Relaxed surfaces of MnTiGeO5 (P-1)

Miller indices refer to the conventional cell with roughly a = 7.7 Å, b = 8.5 Å, c = 6.0 Å, alpha = 90.0°, beta = 101.1°, gamma = 106.0°. A slab's termination, or an adsorbate's site, needn't be the most stable one. Unless it was free, the lattice is the bulk crystal's, which may come from another functional.

A (100) slab (16 Ge, 16 Mn, 80 O and 16 Ti atoms), relaxed in r2SCAN+U:
128
Lattice="10.3001 0 0 -3.3181 10.1081 0 0 0 27.7977" pbc="T T F"
O 2.999 2.53 7.411
O 6.491 7.584 7.411
Mn 4.499 1.276 7.498
O 4.586 5.035 7.503
Mn 7.99 6.33 7.497
O -2.224 10.089 7.503
O 6.27 0.14 7.616
O -0.539 5.194 7.616
O 8.684 1.884 7.677
O 1.875 6.938 7.677
Ti -0.189 0.957 8.356
Ti 3.302 6.011 8.357
O 5.852 2.529 8.57
O -0.957 7.583 8.57
Ti 7.219 1.114 8.734
Ge 5.635 4.254 8.726
O 7.236 4.875 8.711
Ti 0.41 6.168 8.734
Ge -1.174 9.308 8.726
O 0.427 9.929 8.711
Ge 2.254 3.047 8.844
Ge 5.745 8.101 8.844
O 0.602 2.478 9.048
Mn 8.979 3.728 9.014
O 1.993 4.796 8.959
O 4.093 7.532 9.048
Mn 2.17 8.782 9.014
O 5.484 9.85 8.959
O 4.671 4.807 10.134
O -2.138 9.862 10.135
O 6.357 0.21 10.268
O 8.369 2.118 10.281
O 3.1 2.615 10.318
O -0.452 5.264 10.268
O 1.56 7.173 10.281
O 6.591 7.669 10.318
Mn 2.271 1.089 11.417
Mn 5.762 6.143 11.417
Ge 5.585 0.704 11.751
Ge 9.028 1.633 11.812
Ti 3.946 3.686 11.796
O 7.511 5.048 11.833
Ge -1.224 5.758 11.752
Ge 2.219 6.687 11.812
Ti -2.863 8.74 11.796
O 0.702 10.102 11.834
O 0.315 2.408 11.935
O 5.443 2.454 11.908
O 2.308 4.916 11.929
O -1.366 7.508 11.908
O 3.806 7.462 11.935
O 5.799 9.97 11.929
O 4.892 4.849 12.871
O -1.917 9.903 12.871
O 2.762 2.679 12.955
O 6.253 7.733 12.955
O 6.603 0.016 13.077
Ti 1.158 3.64 13.093
O -0.206 5.07 13.077
Ti 4.649 8.694 13.093
O 8.082 2.157 13.207
Mn 6.735 3.754 13.192
O 1.273 7.211 13.207
Mn -0.075 8.808 13.192
Mn 1.753 1.019 14.606
O 0.405 2.616 14.591
Mn 5.244 6.073 14.606
O 3.896 7.67 14.591
Ti 7.329 1.133 14.705
O 1.885 4.756 14.721
Ti 0.52 6.187 14.705
O 5.376 9.81 14.721
O 5.726 2.094 14.842
O -1.083 7.148 14.842
O 7.086 4.978 14.927
O 0.277 10.032 14.927
O 3.044 2.318 15.89
O 8.172 2.365 15.863
O -0.629 4.911 15.869
O 1.363 7.419 15.863
O 6.535 7.372 15.89
O 2.862 9.965 15.869
Ti 4.541 1.087 16.002
Ge -0.541 3.14 15.986
Ge 2.902 4.068 16.046
O 4.467 4.779 15.964
Ti 8.032 6.141 16.002
Ge 2.95 8.194 15.986
Ge 6.393 9.122 16.046
O -2.342 9.833 15.964
Mn 6.216 3.684 16.38
Mn -0.593 8.738 16.381
O 5.388 2.158 17.479
O 0.118 2.654 17.516
O 2.131 4.563 17.53
O -1.421 7.212 17.479
O 3.609 7.708 17.516
O 5.621 9.617 17.53
O 7.307 5.019 17.663
O 0.498 10.073 17.663
Mn 9.808 1.045 18.784
O 7.885 2.295 18.75
O -0.314 5.031 18.839
Mn 2.999 6.099 18.784
O 1.076 7.349 18.75
O 3.177 10.085 18.839
Ge 6.233 1.725 18.954
Ge -0.576 6.779 18.954
Ge 2.852 0.519 19.072
Ti 1.268 3.659 19.064
O 4.743 4.952 19.086
Ge 6.343 5.573 19.072
Ti 4.759 8.713 19.063
O -2.067 10.006 19.086
O 2.636 2.243 19.228
O 6.127 7.297 19.227
Ti 8.676 3.815 19.441
Ti 1.867 8.869 19.441
O -0.197 2.888 20.121
O 3.294 7.942 20.121
O 2.218 4.633 20.182
O 5.709 9.687 20.182
Mn 3.988 3.496 20.3
O 7.393 4.792 20.295
Mn 7.479 8.55 20.3
O 0.584 9.846 20.295
O 5.488 2.243 20.387
O -1.321 7.297 20.387

A (100) slab (16 Ge, 16 Mn, 80 O and 16 Ti atoms), relaxed in r2SCAN+U:
128
Lattice="10.3001 0 0 -3.3181 10.1081 0 0 0 29.1732" pbc="T T F"
O 4.556 4.755 7.489
O -2.254 9.809 7.489
O 7.192 1.576 7.902
O 0.383 6.63 7.901
Mn 2.388 1.036 8.244
Mn 5.879 6.091 8.243
O 4.306 0.25 8.549
O 7.797 5.304 8.549
O -0.241 2.757 8.708
O 3.25 7.811 8.708
Ge 5.76 1.145 8.922
Ge 8.646 1.736 8.933
Ge -1.049 6.199 8.922
Ge 1.837 6.79 8.933
Ti 3.976 4.129 8.989
Ti -2.833 9.183 8.99
O 9.048 0.046 9.118
O 2.239 5.1 9.118
O 2.468 2.748 9.329
O 5.959 7.802 9.329
O 5.278 2.737 9.42
O -1.531 7.791 9.42
Ti 0.946 3.628 9.932
Ti 4.436 8.682 9.932
O 1.551 0.165 10.034
O 5.042 5.219 10.034
O 6.548 0.142 10.201
Mn 6.888 4.099 10.166
O -0.261 5.196 10.201
Mn 0.078 9.153 10.167
O 7.967 2.345 10.452
O 1.158 7.399 10.452
O 0.35 2.629 11.478
O 3.841 7.683 11.478
O 1.87 4.723 11.723
O 5.361 9.777 11.724
Mn 1.766 1.097 11.832
Mn 5.257 6.151 11.831
Ti 7.34 1.159 11.866
Ti 0.531 6.213 11.866
O 7.149 4.981 12.013
O 0.34 10.035 12.013
O 5.778 2.105 12.157
O -1.031 7.159 12.157
O 3.097 2.341 12.896
O 6.588 7.395 12.896
Ge -0.485 3.118 12.992
Ge 2.887 4.075 13.029
O -0.601 4.876 12.995
Ge 3.006 8.172 12.992
Ge 6.378 9.129 13.03
O 2.89 9.93 12.995
O 8.282 2.267 13.072
O 4.458 4.783 13.075
O 1.473 7.321 13.072
O -2.352 9.837 13.075
Ti 4.557 1.014 13.166
Ti 8.048 6.068 13.166
Mn 6.158 3.642 13.589
Mn -0.651 8.696 13.589
O 0.398 2.573 14.389
O 3.889 7.627 14.389
O 2.122 4.584 14.53
O 5.613 9.638 14.53
O 3.714 0.048 14.643
O 7.205 5.102 14.643
O 5.437 2.059 14.784
O -1.372 7.113 14.784
Mn -0.322 0.99 15.584
Mn 3.169 6.044 15.584
Ti 1.279 3.618 16.007
Ti 4.77 8.672 16.007
Ge 2.949 0.557 16.144
O 7.853 2.365 16.101
O 4.869 4.903 16.098
Ge 6.44 5.611 16.144
O 1.044 7.419 16.101
O -1.94 9.957 16.098
Ge 6.32 1.514 16.181
O -0.373 4.81 16.179
Ge -0.489 6.568 16.181
O 3.118 9.864 16.179
O 2.739 2.291 16.278
O 6.23 7.345 16.278
O 0.058 2.527 17.016
O 3.549 7.581 17.016
O 2.178 4.705 17.16
O 5.668 9.759 17.16
Mn 4.07 3.535 17.341
Ti 8.795 3.473 17.307
Ti 1.986 8.527 17.307
Mn -2.739 8.589 17.342
O 7.456 4.963 17.45
O 0.647 10.017 17.45
O 5.485 2.003 17.696
O -1.324 7.057 17.696
O 8.169 2.287 18.722
O 1.359 7.341 18.722
Mn 9.248 0.533 19.007
O -0.712 4.49 18.972
Mn 2.439 5.587 19.006
O 2.779 9.544 18.972
O 4.284 4.467 19.139
O -2.525 9.521 19.14
Ti 4.89 1.004 19.241
Ti -1.919 6.058 19.241
O 0.557 1.895 19.754
O 3.368 1.884 19.844
O 4.048 6.949 19.753
O 6.859 6.938 19.844
O 7.088 4.586 20.055
O 0.279 9.64 20.056
Ti 1.859 0.503 20.184
Ge 7.49 2.896 20.24
Ti 5.35 5.557 20.183
Ge 0.68 7.95 20.24
Ge 0.075 3.487 20.251
Ge 3.566 8.541 20.251
O 6.077 1.875 20.465
O -0.732 6.929 20.465
O 1.529 4.382 20.624
O 5.02 9.436 20.624
Mn 3.447 3.596 20.93
Mn 6.938 8.649 20.93
O 8.943 3.056 21.272
O 2.134 8.11 21.272
O 4.771 4.931 21.684
O -2.038 9.985 21.684

A (1-10) slab (16 Ge, 16 Mn, 80 O and 16 Ti atoms), relaxed in r2SCAN+U:
128
Lattice="10.5007 0 0 4.95 11.2437 0 0 0 27.4232" pbc="T T F"
O 5.8 1.518 7.314
O 8.276 7.14 7.312
O 3.169 3.993 7.816
O 5.64 9.615 7.815
O 10.092 0.981 8.308
O 12.568 6.603 8.308
O 8.431 3.274 8.429
Mn 8.267 5.309 8.351
O 10.905 8.895 8.429
Mn 10.744 10.931 8.352
Ti 6.764 2.359 8.493
O 10.986 3.946 8.517
Ti 9.238 7.98 8.492
O 13.458 9.569 8.518
Mn 3.722 2.265 8.639
Mn 6.195 7.887 8.638
Ge 10.058 2.567 8.992
Ti 2.153 4.777 8.956
Ge 12.533 8.189 8.991
Ti 4.626 10.399 8.957
O 3.997 0.306 9.243
O 6.471 5.929 9.244
O 7.149 0.851 9.42
O 5.5 3.347 9.386
O 9.623 6.472 9.419
O 7.973 8.968 9.385
O 2.617 3.147 10.202
Ge 5.418 4.92 10.21
O 3.788 5.576 10.24
O 5.091 8.77 10.202
Ge 7.893 10.541 10.209
O 6.263 11.197 10.24
O 10.188 2.367 10.754
O 12.662 7.988 10.754
O 11.697 5.544 10.891
O 14.172 11.166 10.891
Ge 7.623 0.583 11.124
Ge 10.098 6.204 11.122
O 8.835 5.17 11.642
O 11.311 10.793 11.644
Ti 10.804 0.759 11.736
Ti 13.279 6.381 11.736
O 7.466 2.179 11.827
O 9.94 7.8 11.827
Ge 2.911 2.982 11.909
O 5.905 4.646 11.862
Ge 5.386 8.603 11.909
O 8.38 10.267 11.861
O 4.508 2.306 12.202
O 6.983 7.928 12.202
Mn 9.243 3.315 12.411
Mn 11.717 8.937 12.409
O 1.756 1.797 12.539
O 4.23 7.419 12.539
O 2.876 4.562 12.741
O 5.352 10.183 12.741
Mn 4.726 0.328 12.833
Mn 7.203 5.95 12.832
Ti 6.224 3.046 13.088
Ti 8.699 8.667 13.088
O 9.809 1.163 13.29
O 12.283 6.784 13.29
O 10.82 4.174 13.642
O 13.295 9.795 13.642
O 7.629 3.977 13.781
O 10.104 9.598 13.781
O 6.166 1.366 14.133
O 8.641 6.988 14.133
Ti 12.225 5.105 14.335
Ti 14.7 10.726 14.335
Mn 11.248 2.2 14.591
Mn 13.722 7.822 14.591
O 5.072 3.589 14.682
O 7.547 9.211 14.682
O 3.718 0.731 14.884
O 6.194 6.353 14.884
Mn 9.207 4.835 15.014
Mn 11.681 10.457 15.012
O 0.965 0.222 15.221
O 3.441 5.844 15.221
Ge 5.038 5.169 15.514
Ge 7.513 10.791 15.514
O 8.508 0.349 15.596
O 2.043 3.505 15.562
O 10.984 5.972 15.596
O 4.519 9.126 15.561
Ti 5.17 1.769 15.688
Ti 7.646 7.391 15.687
O 9.613 2.979 15.779
O 12.089 8.603 15.782
Ge 8.351 1.946 16.3
Ge 10.826 7.569 16.301
O 6.752 2.606 16.532
O 9.227 8.228 16.532
O 5.786 0.162 16.669
O 8.262 5.784 16.669
O 4.16 2.575 17.183
Ge 2.531 3.231 17.214
O 5.332 5.003 17.221
O 6.635 8.196 17.183
Ge 5.005 8.852 17.213
O 7.806 10.625 17.221
O 8.825 1.678 18.003
O 2.45 4.804 18.038
O 11.301 7.3 18.004
O 4.924 10.425 18.037
O 1.477 2.223 18.18
O 3.952 7.843 18.179
Ge 8.392 5.584 18.432
Ge 10.866 11.205 18.432
Ti 5.798 3.373 18.467
Ti 8.271 8.995 18.467
Mn 1.752 0.264 18.784
Mn 4.229 5.885 18.785
Ti 9.21 0.17 18.93
O 7.466 4.203 18.905
Ti 11.686 5.792 18.931
O 9.938 9.826 18.906
O 10.019 4.877 18.994
O 12.493 10.498 18.994
O 5.882 1.548 19.115
Mn 10.181 2.842 19.071
O 8.356 7.17 19.116
Mn 12.657 8.463 19.072
O 4.783 4.157 19.608
O 7.255 9.779 19.608
O 10.174 1.01 20.11
O 12.648 6.632 20.112

A (010) slab (16 Ge, 16 Mn, 80 O and 16 Ti atoms), relaxed in r2SCAN+U:
128
Lattice="7.6682 0 0 2.6 12.0067 0 0 0 30.3234" pbc="T T F"
O 4.384 0.013 7.405
O 5.684 6.016 7.405
O 4.612 2.995 7.645
O 5.912 8.998 7.645
Mn 6.19 4.138 7.862
Mn 7.49 10.141 7.862
O 7.778 2.646 8.183
O 9.078 8.649 8.183
Ge 4.2 1.463 8.259
Ge 5.5 7.467 8.259
O 8.346 5.714 8.679
O 9.646 11.717 8.679
Ti 0.727 1.097 8.84
O 2.493 1.807 8.783
Mn 1.855 3.804 8.817
Ti 2.027 7.1 8.84
O 3.793 7.81 8.783
Mn 3.155 9.807 8.817
O 3.139 5.32 9.271
O 4.439 11.323 9.271
O 5.019 1.303 9.946
O 6.319 7.306 9.946
O 5.922 4.711 9.994
O 7.222 10.714 9.994
Ti 7.485 5.713 10.349
Ti 8.785 11.716 10.349
O 7.781 1.215 10.607
Ge 4.272 5.035 10.552
O 9.081 7.219 10.607
Ge 5.572 11.038 10.552
O 8.398 4.052 10.803
O 9.698 10.055 10.803
O 3.716 3.546 11.33
O 5.016 9.55 11.33
O 3.028 0.439 11.637
O 4.328 6.442 11.637
Ti 4.516 1.889 11.741
Ge 7.828 2.636 11.673
Ti 5.816 7.893 11.741
Ge 9.127 8.64 11.673
O 5.772 0.243 12.214
O 6.171 2.849 12.207
O 7.072 6.246 12.214
O 7.471 8.852 12.207
O 1.255 2.312 12.973
O 2.555 8.315 12.973
O 1.938 5.731 13.294
O 3.238 11.734 13.294
O 3.838 1.939 13.495
O 5.138 7.942 13.495
Ti 2.369 0.632 13.578
Mn 2.572 3.76 13.637
Ti 3.669 6.636 13.578
Mn 3.872 9.763 13.637
Ge 6.638 0.028 13.767
Ge 7.938 6.031 13.767
O 4.37 4.997 13.994
O 5.67 11.001 13.994
Mn 5.77 3.399 14.181
Mn 7.07 9.402 14.181
O 7.386 4.613 14.576
O 8.686 10.616 14.576
O 6.47 1.406 14.835
O 7.77 7.409 14.835
O 2.081 0.95 15.488
O 3.381 6.953 15.488
O 2.465 3.746 15.747
O 3.765 9.749 15.747
Mn 4.081 4.96 16.142
Mn 5.381 10.963 16.142
O 5.48 3.362 16.33
O 6.78 9.365 16.33
Ge 1.912 2.328 16.557
Ge 3.212 8.331 16.557
Ti 6.181 1.723 16.746
Mn 7.278 4.599 16.686
Ti 7.481 7.726 16.746
Mn 8.578 10.602 16.686
O 4.712 0.417 16.829
O 6.012 6.42 16.829
O 7.912 2.628 17.03
O 9.212 8.631 17.03
O 7.295 0.044 17.35
O 8.595 6.047 17.35
O 2.779 2.112 18.109
O 3.68 5.51 18.116
O 4.079 8.116 18.109
O 4.98 11.513 18.116
Ti 4.034 0.466 18.582
Ti 5.334 6.469 18.582
O 5.522 1.917 18.686
Ge 2.023 5.723 18.65
O 6.822 7.92 18.686
Ge 3.323 11.726 18.65
O 6.135 4.812 18.993
O 7.435 10.816 18.993
O 1.453 4.307 19.52
O 2.753 10.31 19.52
O 0.769 1.14 19.716
O 2.069 7.143 19.716
Ge 5.579 3.324 19.771
Ge 6.879 9.327 19.771
Ti 2.365 2.646 19.975
Ti 3.665 8.649 19.975
O 3.928 3.648 20.33
O 5.228 9.651 20.33
O 3.531 1.052 20.378
O 4.831 7.056 20.378
O 6.711 3.039 21.052
O 8.011 9.042 21.052
O 6.058 0.548 21.541
Ti 7.824 1.259 21.484
Mn 7.996 4.555 21.507
O 7.358 6.552 21.541
Ti 9.124 7.262 21.484
Mn 9.296 10.558 21.507
O 1.504 2.645 21.644
O 2.804 8.649 21.644
Ge 4.35 0.892 22.064
O 2.072 5.713 22.14
Ge 5.65 6.895 22.064
O 3.372 11.716 22.14
Mn 3.66 4.221 22.462
Mn 4.96 10.224 22.462
O 5.238 5.364 22.679
O 6.538 11.368 22.679
O 4.166 2.343 22.918
O 5.466 8.346 22.918

A (011) slab (16 Ge, 16 Mn, 80 O and 16 Ti atoms), relaxed in r2SCAN+U with the first 82 atoms held:
128
Lattice="7.6682 0 0 -0.962 10.5952 0 0 0 34.482" pbc="T T F"
Ge 6.546 4.408 11.608
O 4.903 5.043 11.781
O 6.097 8.068 11.942
O 5.662 0.307 11.959
O 6.475 2.688 12.011
Mn 1.267 6.714 11.962
Ti 3.236 4.143 12.236
O 0.578 0.544 12.6
Mn 4.506 6.95 12.58
O -0.034 5.261 12.663
Mn 2.744 9.45 12.684
Ti 4.977 1.662 13.028
O 1.738 3.117 13.253
O 2.55 5.498 13.304
O 1.154 8.332 13.322
Mn 5.983 9.686 13.301
O 3.309 0.761 13.482
Ge 1.666 1.396 13.655
O 4.469 3.431 13.791
O 4.177 8.573 13.999
Ti 1.061 4.708 14.356
O 5.194 6.182 14.546
O 5.779 0.902 14.572
O 7.006 3.899 14.863
Ge 5.348 4.483 14.941
Ge 0.603 8.07 14.932
O 6.613 8.655 15.01
O 1.134 1.056 15.301
O 0.756 6.372 15.327
Ti 4.889 7.846 15.517
O 1.774 3.98 15.873
O 1.482 9.122 16.082
Ge 5.246 0.562 16.217
O 3.604 1.197 16.391
Mn -0.033 2.867 16.572
O 4.797 4.222 16.551
O 3.4 7.056 16.569
O 4.213 9.437 16.62
Ti 1.936 0.296 16.845
Mn 3.206 3.103 17.189
O 5.984 7.292 17.21
O 6.335 1.414 17.272
Mn 1.444 5.604 17.293
Ti 2.715 8.41 17.637
O 1.25 1.651 17.914
O -0.146 4.485 17.931
Mn 4.683 5.84 17.91
O -0.524 9.865 17.862
O 1.047 7.51 18.091
Ge -0.596 8.145 18.265
O 2.207 10.18 18.4
O 2.877 4.727 18.609
Ti 7.43 0.861 18.965
O 3.894 2.335 19.155
O 3.517 7.651 19.181
O 5.706 0.052 19.472
Ge 4.048 0.637 19.55
Ge 6.971 4.224 19.541
O 5.313 4.808 19.619
O 7.124 2.525 19.936
O 6.54 7.805 19.91
Ti 3.589 3.999 20.126
O 0.474 0.133 20.483
O 0.182 5.276 20.691
Ge 2.984 7.311 20.827
O 1.341 7.946 21
O 3.497 0.375 21.16
O 2.1 3.209 21.178
O 2.913 5.59 21.229
Mn 5.373 9.616 21.181
Ti -0.326 7.045 21.454
O 4.684 3.446 21.819
Mn 0.944 9.852 21.798
Mn 0.144 1.757 21.902
O 4.073 8.163 21.882
Ti 1.415 4.564 22.246
O 6.222 0.639 22.541
Mn 3.383 1.993 22.52
O 5.844 6.019 22.471
O 6.657 8.4 22.523
O -0.253 3.663 22.701
Ge 5.772 4.298 22.874
O 6.47 4.227 7.448
O 1.592 4.677 8.024
Mn 5.052 2.843 8.142
O 3.371 1.983 8.519
Ti 6.051 5.505 8.612
Mn 0.445 3.219 8.686
O 2.806 7.191 8.697
O 4.363 4.871 8.839
Ge 2.694 5.447 9.045
O 6.028 7.348 8.99
O 6.471 1.991 9.357
Ti 2.323 8.507 9.869
O 6.445 10.056 9.94
O 7.066 4.782 9.991
Ge 2.907 1.481 10.086
O 1.211 1.915 10.245
O 2.255 10.337 10.244
O 0.651 7.917 10.31
Ge 6.586 8.376 10.295
Ti 7.151 1.108 10.774
O 2.379 5.053 10.762
O 3.124 7.909 11.336
O 3.713 2.399 11.418
O 1.526 0.798 23.146
O 0.938 6.308 23.064
O 2.272 3.654 23.72
Ti 5.168 7.599 23.708
Ge 5.733 0.331 24.187
O 3.999 0.789 24.172
O 3.44 6.791 24.237
O 1.433 8.965 24.239
Ge 1.744 7.226 24.396
O 5.253 3.925 24.491
O 4.912 9.246 24.543
Ti 2.327 0.2 24.613
O 5.848 6.716 25.126
Ge 1.956 3.261 25.437
O 6.291 1.359 25.492
O 0.288 3.836 25.642
O 1.845 1.517 25.785
Mn 4.206 5.488 25.797
Ti 6.268 3.202 25.87
O 1.28 6.722 25.963
Mn -0.402 5.864 26.34
O 3.058 4.03 26.458
O 5.849 4.48 27.034
